Relaxed structures: In0.875Ga0.125As/In0.5Al0.5As on In0.625Al0.375As(001)

Each layer is strained to the substrate's lattice, and an alloy is one quasirandom cell.

A superlattice of the two layers (Al12As48Ga3In33), relaxed in r2SCAN:
96
Lattice="8.3835 0 0 0 8.3835 0 0 0 35.852" pbc="T T T"
In 8.371 8.362 0.739
Ga 4.21 4.209 0.785
In 8.376 4.208 0.751
In 4.203 8.367 0.753
As 2.189 4.202 2.215
As 6.203 4.191 2.235
As 6.292 0.002 2.309
As 2.091 8.379 2.291
In 2.112 2.118 3.835
In 6.276 2.115 3.835
In 2.11 6.271 3.826
In 6.275 6.269 3.827
As 4.205 2.095 5.422
As 8.374 2.103 5.4
As -0.001 6.28 5.371
As 4.194 6.289 5.393
In 4.216 4.21 6.962
In 8.36 4.209 6.957
In 4.214 8.366 6.967
In 8.36 8.365 6.964
As 2.104 0.002 8.496
As 2.096 4.191 8.471
As 6.289 4.289 8.566
As 6.276 8.284 8.589
In 2.119 2.111 10.037
In 6.272 2.109 10.035
In 2.115 6.273 10.034
Ga 6.276 6.271 10.039
As 4.289 6.204 11.537
As 8.291 6.289 11.463
As 0.004 2.09 11.553
As 4.197 2.185 11.628
Ga 4.216 4.213 13.024
In 8.372 4.212 13.059
In 4.21 8.365 13.063
In 8.367 8.359 13.072
As 2.217 4.208 14.479
As 6.175 4.194 14.508
As 6.285 0.001 14.641
As 2.1 8.377 14.61
In 2.141 2.14 16.123
In 6.246 2.138 16.133
In 6.245 6.248 16.129
In 2.14 6.251 16.12
As 0.003 6.171 17.629
As 8.378 2.211 17.651
As 4.201 2.098 17.776
As 4.19 6.288 17.756
Al 4.204 4.205 19.088
Al 8.368 4.205 19.078
Al 4.205 8.371 19.097
In 8.364 8.371 19.081
As 2.094 4.191 20.382
As 2.201 0.005 20.496
As 6.285 4.281 20.455
As 6.175 8.295 20.57
In 2.134 2.136 22.008
In 6.252 2.132 21.998
In 2.131 6.252 22.001
Al 6.254 6.252 21.962
As 8.266 6.283 23.373
As 8.382 2.093 23.504
As 4.314 6.171 23.489
As 4.196 2.201 23.622
Al 4.226 4.226 25.004
In 8.34 4.229 25.003
In 4.229 8.342 25.001
In 8.338 8.339 25.001
As 2.199 4.307 26.401
As 6.173 4.194 26.521
As 2.092 8.275 26.512
As 6.284 0 26.632
In 2.129 2.131 27.903
Al 6.254 2.127 27.912
Al 2.126 6.257 27.895
Al 6.255 6.258 27.904
As 8.381 6.176 29.188
As 8.273 2.199 29.306
As 4.192 6.287 29.297
As 4.304 2.093 29.413
Al 4.222 4.225 30.693
Al 8.346 4.227 30.688
Al 4.224 8.346 30.706
In 8.341 8.342 30.706
As 2.094 4.198 31.956
As 6.282 4.313 32.086
As 2.204 8.382 32.082
As 6.166 8.266 32.212
In 2.138 2.142 33.58
In 6.25 2.137 33.588
In 2.133 6.246 33.593
Al 6.25 6.246 33.627
As 8.293 6.28 34.998
As 0.006 2.097 35.073
As 4.281 6.171 35.129
As 4.191 2.212 35.204
